Relaxed structures from a DFT study of these cases:
- methoxo(methyl)bis(methylcyclopentadienyl)hafnium adsorbed on a full inhibitor layer of bis(dimethylamino)dimethylsilane (bound by SiMe2(NMe2)2 → SiC6H17N2* + ½ H2; 1.9 per nm²) on bare Ru(0001)
- the reaction Hf(MeCp)2Me(OMe) → C14H19HfO* + H* (by C-H scission; Hf(MeCp)2Me(OMe) = methoxo(methyl)bis(methylcyclopentadienyl)hafnium) at a full inhibitor layer of bis(dimethylamino)dimethylsilane (bound by SiMe2(NMe2)2 → SiC6H17N2* + ½ H2; 1.9 per nm²) on bare Ru(0001)
- the reaction Hf(MeCp)2Me(OMe) → Hf(MeCp)2(OMe)* + Me* (Hf(MeCp)2Me(OMe) = methoxo(methyl)bis(methylcyclopentadienyl)hafnium) at a full inhibitor layer of bis(dimethylamino)dimethylsilane (bound by SiMe2(NMe2)2 → SiC6H17N2* + ½ H2; 1.9 per nm²) on bare Ru(0001)
- the reaction [C6H17N2Si]* + Hf(MeCp)2Me(OMe) → Me* + [C6H17N2Si]Hf(MeCp)2(OMe)* (Hf(MeCp)2Me(OMe) = methoxo(methyl)bis(methylcyclopentadienyl)hafnium) at a full inhibitor layer of bis(dimethylamino)dimethylsilane (bound by SiMe2(NMe2)2 → SiC6H17N2* + ½ H2; 1.9 per nm²) on bare Ru(0001)
- methoxo(methyl)bis(methylcyclopentadienyl)hafnium adsorbed on a full inhibitor layer of bis(dimethylamino)dimethylsilane (bound by SiMe2(NMe2)2 → SiC6H17N2* + ½ H2; 1.9 per nm²), less one molecule per cell, on bare Ru(0001)
- the reaction Hf(MeCp)2Me(OMe) → C14H19HfO* + H* (by C-H scission; Hf(MeCp)2Me(OMe) = methoxo(methyl)bis(methylcyclopentadienyl)hafnium) at a full inhibitor layer of bis(dimethylamino)dimethylsilane (bound by SiMe2(NMe2)2 → SiC6H17N2* + ½ H2; 1.9 per nm²), less one molecule per cell, on bare Ru(0001)

They can include metastable forms and reference structures, such as a clean host or a free molecule. Learned potentials proposed many of the starting structures, and made any amorphous part.

A slab (C32H71HfN6ORu100Si3, net moment 0.9 μB), relaxed in r2SCAN+rVV10 with the first 50 atoms held:
214
Lattice="13.485 0 0 -6.7425 11.6784 0 0 0 30" pbc="T T F"
Ru 0 1.557 6
Ru 2.697 1.557 6
Ru 5.394 1.557 6
Ru 8.091 1.557 6
Ru 10.788 1.557 6
Ru -1.349 3.893 6
Ru 1.348 3.893 6
Ru 4.045 3.893 6
Ru 6.742 3.893 6
Ru 9.439 3.893 6
Ru -2.697 6.229 6
Ru 0 6.229 6
Ru 2.697 6.229 6
Ru 5.394 6.229 6
Ru 8.091 6.229 6
Ru -4.046 8.564 6
Ru -1.349 8.564 6
Ru 1.348 8.564 6
Ru 4.045 8.564 6
Ru 6.742 8.564 6
Ru -5.394 10.9 6
Ru -2.697 10.9 6
Ru 0 10.9 6
Ru 2.697 10.9 6
Ru 5.394 10.9 6
Ru 1.348 0.779 8.126
Ru 4.045 0.779 8.126
Ru 6.742 0.779 8.126
Ru 9.439 0.779 8.126
Ru 12.136 0.779 8.126
Ru 0 3.114 8.126
Ru 2.697 3.114 8.126
Ru 5.394 3.114 8.126
Ru 8.091 3.114 8.126
Ru 10.788 3.114 8.126
Ru -1.349 5.45 8.126
Ru 1.348 5.45 8.126
Ru 4.045 5.45 8.126
Ru 6.742 5.45 8.126
Ru 9.439 5.45 8.126
Ru -2.697 7.786 8.126
Ru 0 7.786 8.126
Ru 2.697 7.786 8.126
Ru 5.394 7.786 8.126
Ru 8.091 7.786 8.126
Ru -4.046 10.121 8.126
Ru -1.349 10.121 8.126
Ru 1.348 10.121 8.126
Ru 4.045 10.121 8.126
Ru 6.742 10.121 8.126
Ru 2.696 1.548 10.244
Ru -0.004 1.555 10.246
Ru -1.344 3.898 10.247
Ru 4.058 3.895 10.244
Ru -0.02 6.222 10.23
Ru 2.703 6.223 10.25
Ru 5.396 6.214 10.247
Ru -1.342 8.56 10.246
Ru 4.041 8.568 10.245
Ru 6.747 8.573 10.249
Ru -5.398 10.898 10.238
Ru 5.391 10.906 10.225
Ru 5.396 1.56 10.256
Ru 8.086 1.56 10.254
Ru 10.791 1.555 10.252
Ru 1.347 3.887 10.258
Ru 6.739 3.893 10.264
Ru 9.437 3.894 10.25
Ru -2.694 6.217 10.267
Ru 8.096 6.229 10.255
Ru -4.055 8.574 10.264
Ru 1.342 8.572 10.258
Ru -2.705 10.905 10.262
Ru 0.011 10.906 10.256
Ru 2.698 10.897 10.26
Ru 1.379 0.787 12.287
Ru 4.028 0.777 12.279
Ru 6.766 0.767 12.302
Ru 9.402 0.793 12.296
Ru 12.139 0.769 12.331
Ru 0.012 3.062 12.291
Ru 2.679 3.098 12.278
Ru 8.118 3.083 12.283
Ru 10.786 3.12 12.307
Ru 9.469 5.444 12.289
Ru 1.323 5.456 12.293
Ru 4.019 5.496 12.331
Ru -2.729 7.792 12.311
Ru 0.015 7.768 12.32
Ru 2.699 7.821 12.281
Ru 5.398 7.793 12.259
Ru 8.084 7.795 12.285
Ru -1.346 10.138 12.306
Ru 1.364 10.136 12.311
Ru 4.045 10.115 12.348
Ru 6.739 10.122 12.327
Ru 5.386 3.101 12.373
Ru -1.335 5.44 12.395
Ru 6.776 5.465 12.355
Ru -3.988 10.102 12.394
C -0.097 6.121 14.023
C 5.386 10.935 13.994
C -2.776 9.475 14.093
H 0.991 5.751 14.16
H -0.024 7.258 14.225
H -2.69 8.343 14.248
H -1.668 9.809 14.156
H 11.033 3.021 14.432
H 2.979 3.427 14.353
H 4.483 10.411 14.395
H 6.271 10.375 14.392
H 12.146 0.258 14.482
C 3.914 5.83 14.461
N 5.092 3.145 14.62
N 6.84 5.533 14.599
H 3.532 1.734 14.711
H 0.02 2.426 14.737
H 8.923 5.37 14.714
H 4.001 6.889 14.728
H 7.837 7.385 14.659
H 6.066 7.518 14.712
H -5.199 11.329 14.675
H 8.086 3.824 14.799
H 5.661 1.153 14.944
C 3.688 2.792 14.921
H 2.96 5.49 14.874
H 9.791 0.727 15.054
H 6.978 2.307 15.123
Si 5.279 4.849 15.149
C 8.038 4.865 15.125
C 6.919 6.93 15.063
C 5.923 2.144 15.325
H 1.62 1.254 15.403
H -2.996 6.427 15.442
C 11.099 3.304 15.518
H -0.433 10.697 15.462
H 2.326 10.843 15.457
C 1.732 0.189 15.613
H 10.311 4.027 15.716
Si -0.715 5.505 15.699
C 9.247 0.178 15.839
C -0.071 2.826 15.769
H 1.535 7.32 15.761
N -1.1 3.828 15.863
Si -3.156 9.931 15.891
H 8.275 0.666 15.968
H 3.451 2.962 15.982
H 10.896 2.378 16.07
H 0.896 3.244 16.056
H 8.043 9.102 16.089
N -3.674 11.58 16.091
H 8.08 4.922 16.223
C -2.227 6.437 16.215
H 6.971 6.981 16.159
H 5.152 9.372 16.198
H -5.794 11.585 16.338
H -0.306 1.976 16.426
H 5.738 2.165 16.407
H -1.946 7.478 16.386
H 3.422 9.097 16.41
C -0.473 10.391 16.51
H -4.354 7.841 16.688
C -4.525 8.914 16.651
H 0.385 9.729 16.685
N 0.622 5.715 16.792
C 1.47 6.89 16.762
H 4.567 7.817 16.79
C 4.407 8.898 16.838
N -1.716 9.72 16.832
O 9.958 0.169 17.037
C 5.349 4.802 17.033
H -2.64 6.033 17.145
H 2.489 6.633 17.078
H -0.316 11.29 17.132
H 8.812 2.8 17.29
C 3.28 0.471 17.413
H 3.013 1.534 17.413
H 6.172 4.206 17.435
H 4.419 4.39 17.435
H 5.442 5.81 17.444
H 1.108 7.677 17.445
H 4.325 0.383 17.713
H -4.7 9.268 17.672
H 11.465 3.11 18.047
H -0.047 4.258 18.149
C 0.578 5.149 18.128
C -1.725 9.264 18.207
C 4.52 9.388 18.239
H -4.086 11.671 18.19
C 8.549 2.755 18.348
H 6.639 10.077 18.345
H -0.883 8.581 18.388
H -2.641 8.723 18.438
H 7.713 2.06 18.456
H 1.589 4.87 18.456
H 8.198 3.747 18.65
Hf 10.752 0.088 18.786
C 5.684 9.955 18.833
C 11.076 2.582 18.908
H 0.182 5.861 18.87
H -1.628 10.097 18.921
H 2.495 9.02 19.082
C 9.716 2.333 19.178
C 3.506 9.373 19.225
C 11.859 2.009 19.947
H -0.55 2.049 20.024
C 5.393 10.226 20.197
C 9.649 1.576 20.385
C 4.048 9.883 20.434
H 8.742 1.265 20.882
C 10.974 1.426 20.879
H 6.072 10.667 20.911
H 3.513 10.002 21.365
H 11.254 0.906 21.782

A slab (C18H51N6Ru100Si3), relaxed in r2SCAN+rVV10 with the first 50 atoms held:
178
Lattice="13.485 0 0 -6.7425 11.6784 0 0 0 25" pbc="T T F"
Ru 0 1.557 6
Ru 2.697 1.557 6
Ru 5.394 1.557 6
Ru 8.091 1.557 6
Ru 10.788 1.557 6
Ru -1.349 3.893 6
Ru 1.348 3.893 6
Ru 4.045 3.893 6
Ru 6.742 3.893 6
Ru 9.439 3.893 6
Ru -2.697 6.229 6
Ru 0 6.229 6
Ru 2.697 6.229 6
Ru 5.394 6.229 6
Ru 8.091 6.229 6
Ru -4.046 8.564 6
Ru -1.349 8.564 6
Ru 1.348 8.564 6
Ru 4.045 8.564 6
Ru 6.742 8.564 6
Ru -5.394 10.9 6
Ru -2.697 10.9 6
Ru 0 10.9 6
Ru 2.697 10.9 6
Ru 5.394 10.9 6
Ru 1.348 0.779 8.126
Ru 4.045 0.779 8.126
Ru 6.742 0.779 8.126
Ru 9.439 0.779 8.126
Ru 12.136 0.779 8.126
Ru 0 3.114 8.126
Ru 2.697 3.114 8.126
Ru 5.394 3.114 8.126
Ru 8.091 3.114 8.126
Ru 10.788 3.114 8.126
Ru -1.349 5.45 8.126
Ru 1.348 5.45 8.126
Ru 4.045 5.45 8.126
Ru 6.742 5.45 8.126
Ru 9.439 5.45 8.126
Ru -2.697 7.786 8.126
Ru 0 7.786 8.126
Ru 2.697 7.786 8.126
Ru 5.394 7.786 8.126
Ru 8.091 7.786 8.126
Ru -4.046 10.121 8.126
Ru -1.349 10.121 8.126
Ru 1.348 10.121 8.126
Ru 4.045 10.121 8.126
Ru 6.742 10.121 8.126
Ru 2.695 1.553 10.249
Ru 10.785 1.57 10.228
Ru 1.343 3.892 10.248
Ru -2.707 6.219 10.237
Ru 2.701 6.229 10.25
Ru 5.4 6.22 10.248
Ru -4.059 8.57 10.249
Ru -1.337 8.57 10.244
Ru 1.348 8.565 10.242
Ru -5.391 10.899 10.243
Ru 5.397 10.898 10.243
Ru 0.002 1.556 10.255
Ru 5.395 1.559 10.254
Ru 8.09 1.555 10.251
Ru -1.356 3.879 10.258
Ru 4.057 3.89 10.25
Ru 6.733 3.897 10.267
Ru 9.445 3.891 10.251
Ru 0.005 6.24 10.269
Ru 8.092 6.225 10.253
Ru 4.043 8.564 10.254
Ru 6.741 8.565 10.255
Ru -2.699 10.895 10.258
Ru 0 10.891 10.258
Ru 2.694 10.904 10.26
Ru 4.034 0.745 12.288
Ru 6.744 0.742 12.287
Ru 1.362 0.764 12.299
Ru 9.43 0.784 12.333
Ru 12.14 0.767 12.313
Ru 0.042 3.12 12.295
Ru 2.655 3.094 12.275
Ru 8.104 3.119 12.278
Ru -1.347 5.44 12.311
Ru 1.355 5.434 12.296
Ru 9.439 5.413 12.289
Ru 4.018 5.46 12.324
Ru -2.698 7.78 12.295
Ru 2.669 7.802 12.292
Ru 5.377 7.825 12.282
Ru 8.103 7.815 12.28
Ru -4.064 10.132 12.306
Ru 1.344 10.111 12.319
Ru 4.045 10.075 12.292
Ru 6.752 10.122 12.295
Ru -1.352 10.154 12.304
Ru 5.397 3.084 12.371
Ru 10.788 3.078 12.407
Ru 6.776 5.476 12.381
Ru -0.057 7.768 12.389
C 10.857 1.611 14.012
C -1.312 7.127 14.019
H 11.687 0.788 14.128
H -2.451 7.428 14.08
H 9.897 0.99 14.204
H -1.37 6.003 14.221
C 3.805 5.492 14.456
N 5.392 3.014 14.626
N 6.745 5.683 14.647
H 5.58 7.487 14.586
H 4.182 1.28 14.73
H 7.344 7.716 14.679
H 6.502 1.232 14.785
H 0.212 1.681 14.842
H 7.496 2.682 14.776
H 3.272 2.795 14.821
H 2.927 4.916 14.761
H 3.655 6.511 14.825
H 1.157 10.205 14.837
H 8.802 5.998 14.897
H 0.895 5.884 14.989
C 6.507 7.097 15.029
H -1.177 11.084 15.02
C 4.194 2.301 15.137
C 6.556 2.268 15.139
H 8.328 4.307 15.054
Si 5.3 4.735 15.156
H -1.082 4.25 15.269
C 8.028 5.325 15.287
H 10.725 4.746 15.445
H 1.466 8.586 15.473
C 0.978 9.535 15.704
Si 11.092 2.3 15.77
Si -1.089 7.772 15.801
C 0.243 1.476 15.917
C -1.987 4.1 15.864
H -3.506 8.374 15.939
H 9.576 0.012 16.049
H 0.794 0.535 16.048
N -0.43 9.346 15.951
C -1.191 10.569 15.995
C 0.97 5.894 16.081
H 6.438 7.208 16.12
H 4.217 2.231 16.234
H 6.561 2.255 16.238
H -2.234 10.372 16.243
H 1.954 6.309 16.343
H 0.834 2.282 16.39
H 0.952 4.848 16.428
H 7.97 5.454 16.376
N 12.392 1.384 16.475
C -2.796 7.837 16.575
H 1.479 9.977 16.573
H 8.066 0.627 16.724
N 9.652 2.015 16.674
N -0.102 6.659 16.659
H -3.17 6.819 16.704
H -0.783 11.258 16.749
C 9.157 0.663 16.818
H -1.761 4.419 16.886
C 5.314 4.709 17.038
H 4.399 4.237 17.406
H 5.313 5.729 17.428
H 6.163 4.187 17.486
H 9.542 3.904 17.581
H -2.792 8.322 17.553
C 9.189 2.885 17.732
H 9.414 0.227 17.797
H 8.092 2.908 17.761
C 12.432 1.192 17.911
C 0.018 6.777 18.097
H 12.965 0.266 18.157
H 11.424 1.119 18.319
H -0.534 2.016 18.43
H 0.949 7.282 18.395
H -0.816 7.344 18.512
H 0.018 5.784 18.566
H 9.528 2.551 18.727

A slab (C32H71HfN6ORu100Si3), relaxed in r2SCAN+rVV10 with the first 50 atoms held:
214
Lattice="13.485 0 0 -6.7425 11.6784 0 0 0 30" pbc="T T F"
Ru 0 1.557 6
Ru 2.697 1.557 6
Ru 5.394 1.557 6
Ru 8.091 1.557 6
Ru 10.788 1.557 6
Ru -1.349 3.893 6
Ru 1.348 3.893 6
Ru 4.045 3.893 6
Ru 6.742 3.893 6
Ru 9.439 3.893 6
Ru -2.697 6.229 6
Ru 0 6.229 6
Ru 2.697 6.229 6
Ru 5.394 6.229 6
Ru 8.091 6.229 6
Ru -4.046 8.564 6
Ru -1.349 8.564 6
Ru 1.348 8.564 6
Ru 4.045 8.564 6
Ru 6.742 8.564 6
Ru -5.394 10.9 6
Ru -2.697 10.9 6
Ru 0 10.9 6
Ru 2.697 10.9 6
Ru 5.394 10.9 6
Ru 1.348 0.779 8.126
Ru 4.045 0.779 8.126
Ru 6.742 0.779 8.126
Ru 9.439 0.779 8.126
Ru 12.136 0.779 8.126
Ru 0 3.114 8.126
Ru 2.697 3.114 8.126
Ru 5.394 3.114 8.126
Ru 8.091 3.114 8.126
Ru 10.788 3.114 8.126
Ru -1.349 5.45 8.126
Ru 1.348 5.45 8.126
Ru 4.045 5.45 8.126
Ru 6.742 5.45 8.126
Ru 9.439 5.45 8.126
Ru -2.697 7.786 8.126
Ru 0 7.786 8.126
Ru 2.697 7.786 8.126
Ru 5.394 7.786 8.126
Ru 8.091 7.786 8.126
Ru -4.046 10.121 8.126
Ru -1.349 10.121 8.126
Ru 1.348 10.121 8.126
Ru 4.045 10.121 8.126
Ru 6.742 10.121 8.126
Ru -0.002 1.558 10.243
Ru 2.695 1.558 10.24
Ru 5.394 1.561 10.247
Ru 8.092 1.561 10.236
Ru 10.79 1.565 10.247
Ru 1.344 3.896 10.246
Ru -2.706 6.219 10.243
Ru -1.335 8.566 10.244
Ru 1.346 8.564 10.234
Ru 4.044 8.564 10.247
Ru 6.737 8.565 10.249
Ru -5.394 10.897 10.214
Ru 5.39 10.901 10.244
Ru -1.357 3.883 10.275
Ru 4.059 3.896 10.258
Ru 6.737 3.896 10.277
Ru 9.453 3.885 10.262
Ru 0.006 6.241 10.273
Ru 2.7 6.228 10.253
Ru 5.394 6.219 10.254
Ru 8.087 6.222 10.26
Ru -4.053 8.566 10.252
Ru -2.695 10.895 10.26
Ru -0.001 10.892 10.258
Ru 2.695 10.897 10.251
Ru 6.747 0.74 12.283
Ru 1.357 0.77 12.328
Ru 4.067 0.761 12.278
Ru 9.423 0.755 12.289
Ru 12.111 0.774 12.278
Ru 0.032 3.112 12.294
Ru 2.657 3.091 12.271
Ru 8.11 3.108 12.277
Ru 1.354 5.434 12.292
Ru -1.326 5.45 12.313
Ru 3.999 5.452 12.346
Ru 9.412 5.456 12.289
Ru -2.698 7.782 12.31
Ru 2.675 7.807 12.292
Ru 5.373 7.822 12.283
Ru 8.11 7.774 12.272
Ru -4.062 10.125 12.317
Ru 1.346 10.135 12.292
Ru 4.048 10.118 12.287
Ru 6.723 10.133 12.335
Ru -1.34 10.156 12.314
Ru 5.4 3.079 12.374
Ru 10.807 3.082 12.438
Ru 6.755 5.484 12.395
Ru -0.054 7.78 12.374
C -5.415 10.877 13.969
C -1.259 7.208 14.098
H -2.383 7.486 14.184
H -1.268 6.096 14.327
H 1.39 0.227 14.392
H -4.548 10.31 14.369
H 7.144 10.395 14.382
C 3.693 5.365 14.489
H 5.313 7.465 14.486
H 9.429 3.131 14.629
C 10.523 3.282 14.638
H 2.307 7.823 14.571
H 10.44 0.427 14.668
H 4.346 1.194 14.708
H -0.237 2.722 14.655
H 7.534 2.782 14.715
N 5.431 2.993 14.65
H 2.821 4.748 14.745
N 6.601 5.761 14.705
H 7.049 7.824 14.709
H 6.631 1.275 14.808
H 10.644 4.371 14.762
H 3.341 2.641 14.861
H 3.503 6.358 14.897
H 1.565 9.369 14.933
H 8.646 6.159 14.967
C 6.232 7.161 15.015
H 8.747 0.246 15.124
H 12.845 1.061 15.066
C 6.641 2.322 15.141
C 4.295 2.197 15.158
Si 5.23 4.701 15.178
H 8.193 4.496 15.33
H -3.15 9.226 15.267
C -0.167 1.965 15.449
C 7.871 5.527 15.418
C 1.942 8.459 15.407
C 9.777 0.2 15.512
H -2.803 10.932 15.521
H 0.896 1.774 15.624
Si -0.736 7.959 15.743
N -1.16 9.653 15.787
H 3.225 10.838 15.803
C -2.579 9.923 15.885
H -0.898 4.468 15.971
H 2.814 8.714 16.027
H 6.055 7.302 16.094
H 5.393 11.152 16.113
H 6.694 2.348 16.241
N 0.922 7.819 16.197
H 4.35 2.094 16.253
Si 10.804 2.605 16.327
H -0.68 11.575 16.444
H 7.775 5.785 16.483
H -5.464 10.747 16.467
N 10.005 1.112 16.613
H 0.647 4.009 16.647
H 1.878 5.949 16.561
H 0.646 10.412 16.552
N -0.828 2.464 16.689
C -0.427 10.535 16.671
C -0.426 3.899 16.78
H -2.812 7.234 16.872
H -2.947 9.841 16.929
H 2.317 2.874 17.042
C 5.28 4.657 17.071
C 1.444 6.808 17.092
C -1.75 7.191 17.132
C 5.881 10.952 17.053
C 7.266 10.727 17.24
H 8.051 1.147 17.448
H 10.379 4.812 17.402
H -1.517 6.155 17.356
H 4.426 4.104 17.47
H 6.186 4.212 17.492
H 5.204 5.675 17.464
C 9.089 0.892 17.712
H 9.093 3.666 17.73
C 10.179 3.772 17.658
H -0.722 4.314 17.74
H 2.244 7.236 17.713
H -0.672 10.365 17.739
H 0.662 6.446 17.76
H 3.046 0.475 17.956
C 2.12 2.491 18.031
H 2.335 11.511 17.998
H -1.614 7.771 18.052
C 5.246 10.818 18.306
Hf -0.008 1.166 18.448
C 2.516 1.234 18.515
H 4.193 10.951 18.498
H 9.369 1.476 18.586
H 10.606 3.574 18.644
C -6.014 10.44 18.607
H 1.045 4.176 19.033
C 1.45 3.178 19.081
H -5.065 10.195 19.061
C 6.226 10.503 19.281
O 12.154 1.772 19.715
C 2.065 1.133 19.86
C 1.442 2.352 20.222
H 10.539 0.698 20.426
H 2.22 0.295 20.524
C 11.135 1.592 20.645
H 10.462 2.457 20.635
C 5.993 10.206 20.727
H 6.109 9.136 20.917
H 4.987 10.488 21.034
H 6.704 10.727 21.375
H -0.012 3.314 21.46
C 0.882 2.699 21.558
H 11.546 1.496 21.657
H 0.621 1.805 22.126
H 1.615 3.26 22.144

A slab (C32H71HfN6ORu100Si3), relaxed in r2SCAN+rVV10 with the first 50 atoms held:
214
Lattice="13.485 0 0 -6.7425 11.6784 0 0 0 30" pbc="T T F"
Ru 0 1.557 6
Ru 2.697 1.557 6
Ru 5.394 1.557 6
Ru 8.091 1.557 6
Ru 10.788 1.557 6
Ru -1.349 3.893 6
Ru 1.348 3.893 6
Ru 4.045 3.893 6
Ru 6.742 3.893 6
Ru 9.439 3.893 6
Ru -2.697 6.229 6
Ru 0 6.229 6
Ru 2.697 6.229 6
Ru 5.394 6.229 6
Ru 8.091 6.229 6
Ru -4.046 8.564 6
Ru -1.349 8.564 6
Ru 1.348 8.564 6
Ru 4.045 8.564 6
Ru 6.742 8.564 6
Ru -5.394 10.9 6
Ru -2.697 10.9 6
Ru 0 10.9 6
Ru 2.697 10.9 6
Ru 5.394 10.9 6
Ru 1.348 0.779 8.126
Ru 4.045 0.779 8.126
Ru 6.742 0.779 8.126
Ru 9.439 0.779 8.126
Ru 12.136 0.779 8.126
Ru 0 3.114 8.126
Ru 2.697 3.114 8.126
Ru 5.394 3.114 8.126
Ru 8.091 3.114 8.126
Ru 10.788 3.114 8.126
Ru -1.349 5.45 8.126
Ru 1.348 5.45 8.126
Ru 4.045 5.45 8.126
Ru 6.742 5.45 8.126
Ru 9.439 5.45 8.126
Ru -2.697 7.786 8.126
Ru 0 7.786 8.126
Ru 2.697 7.786 8.126
Ru 5.394 7.786 8.126
Ru 8.091 7.786 8.126
Ru -4.046 10.121 8.126
Ru -1.349 10.121 8.126
Ru 1.348 10.121 8.126
Ru 4.045 10.121 8.126
Ru 6.742 10.121 8.126
Ru 10.803 1.547 10.23
Ru -0.008 1.552 10.247
Ru 5.391 1.557 10.248
Ru 8.092 1.554 10.239
Ru 1.337 3.893 10.246
Ru 4.063 3.893 10.249
Ru -2.717 6.224 10.237
Ru 2.697 6.231 10.246
Ru 5.401 6.228 10.242
Ru -4.05 8.566 10.249
Ru -1.341 8.568 10.246
Ru 1.347 8.563 10.229
Ru -5.395 10.908 10.244
Ru -2.695 10.902 10.239
Ru 0.003 10.886 10.247
Ru 2.692 1.557 10.262
Ru -1.349 3.886 10.26
Ru 6.732 3.897 10.275
Ru 9.44 3.901 10.259
Ru 0 6.239 10.268
Ru 8.087 6.216 10.265
Ru 4.043 8.562 10.254
Ru 6.735 8.555 10.255
Ru 2.693 10.899 10.259
Ru 5.393 10.908 10.255
Ru 4.032 0.745 12.284
Ru 6.755 0.723 12.27
Ru 1.338 0.811 12.297
Ru 9.431 0.776 12.32
Ru 0.027 3.121 12.292
Ru 2.691 3.115 12.308
Ru 8.104 3.132 12.274
Ru 10.787 3.107 12.33
Ru -1.353 5.45 12.316
Ru 3.996 5.426 12.307
Ru 9.413 5.428 12.305
Ru 1.337 5.452 12.29
Ru -2.679 7.771 12.298
Ru 2.674 7.805 12.288
Ru 5.34 7.792 12.292
Ru 8.11 7.811 12.303
Ru -4.074 10.133 12.32
Ru 1.33 10.1 12.301
Ru 4.027 10.086 12.293
Ru 6.758 10.111 12.311
Ru -1.334 10.161 12.298
Ru 12.11 0.795 12.39
Ru 5.426 3.037 12.367
Ru 6.722 5.463 12.4
Ru -0.039 7.775 12.39
C -1.265 7.103 14.037
C -5.284 9.335 14.023
C 10.913 1.503 14.064
H 9.819 1.095 14.174
H 10.752 2.653 14.176
H -1.42 5.956 14.172
H -2.357 7.503 14.164
H 2.885 3.748 14.334
C 3.42 4.737 14.27
H 8.308 8.313 14.441
H 7.264 9.764 14.431
H -4.434 9.932 14.436
H 0.806 1.38 14.64
H 7.659 2.963 14.64
H 4.72 7.053 14.592
H 6.343 7.766 14.638
H 4.786 0.842 14.691
N 5.538 2.804 14.668
N 6.32 5.651 14.728
H -1.805 9.801 14.652
H 4.799 10.306 14.724
H 7.032 1.331 14.844
H 2.73 5.433 14.759
H 3.059 10.061 14.845
H 3.56 2.07 14.987
C 5.717 6.968 15.046
H 6.777 11.518 14.962
C 6.87 2.379 15.126
Si 5.031 4.454 15.114
H 1.736 8.237 15.057
C 4.594 1.798 15.197
H -0.629 3.198 15.238
H 8.159 4.695 15.218
H 8.194 6.439 15.24
C 0.492 0.696 15.447
C 3.977 10.183 15.442
C 7.581 5.572 15.495
H -0.839 10.935 15.606
C -1.516 10.073 15.676
H 2.845 7.105 15.84
Si -0.775 7.331 15.831
Si 11.231 1.179 15.877
H 1.403 0.368 15.972
C 1.916 7.669 15.975
H 4.139 9.249 15.997
H 5.633 7.124 16.132
H 6.961 2.473 16.221
C -0.249 2.856 16.212
H 0.811 3.093 16.228
H 6.254 9.92 16.249
H -2.437 10.413 16.191
H 4.74 1.659 16.28
N 0.809 6.78 16.25
N -0.885 8.975 16.347
N 3.883 11.318 16.344
N -0.467 1.378 16.369
H 10.48 3.465 16.443
H -1.931 5.239 16.613
H 7.396 5.579 16.579
H -3.008 6.624 16.567
H 1.781 11.183 16.58
H 9.256 2.278 16.824
C -1.995 6.306 16.834
H 2.08 8.379 16.802
C 10.329 2.476 16.878
H 2.491 2.219 17.011
H -0.752 3.392 17.012
C 4.889 4.49 17
H -4.681 9.759 17.034
H 1.891 5.165 17.055
C 2.703 11.203 17.182
H 4.099 3.817 17.338
C 1.101 5.877 17.333
C 6.593 9.91 17.268
H 4.62 5.49 17.352
H 5.809 4.197 17.514
H 0.212 5.312 17.609
C -0.559 9.276 17.72
C -5.54 9.833 17.688
H 2.726 10.26 17.746
H 0.05 10.189 17.791
H 9.382 0.34 17.899
H 10.624 2.512 17.929
H -1.878 6.44 17.914
C 2.222 1.961 18.023
H 1.455 6.409 18.235
H 0.008 8.46 18.174
H -1.462 9.44 18.336
H 3.412 0.121 18.359
Hf 0.27 0.406 18.389
C 5.776 9.929 18.412
H 4.702 10.019 18.413
H 0.796 3.573 18.62
C 2.713 0.853 18.735
C 1.332 2.673 18.871
C -5.521 9.762 19.101
O 12.2 1.01 19.371
C 6.622 9.874 19.546
H -3.443 9.986 19.662
H -4.103 8.371 19.831
H 10.257 1.336 19.922
C -4.339 9.433 19.948
C 2.105 0.872 20.022
C 1.283 2.019 20.116
H 4.071 11.341 20.108
C 11.117 0.714 20.194
H 6.306 9.876 20.58
H 2.283 0.172 20.822
H -0.443 2.906 21.012
H -4.537 9.609 21.005
H 11.36 0.919 21.243
C 0.505 2.457 21.309
H 1.068 3.202 21.877
H 0.294 1.621 21.976
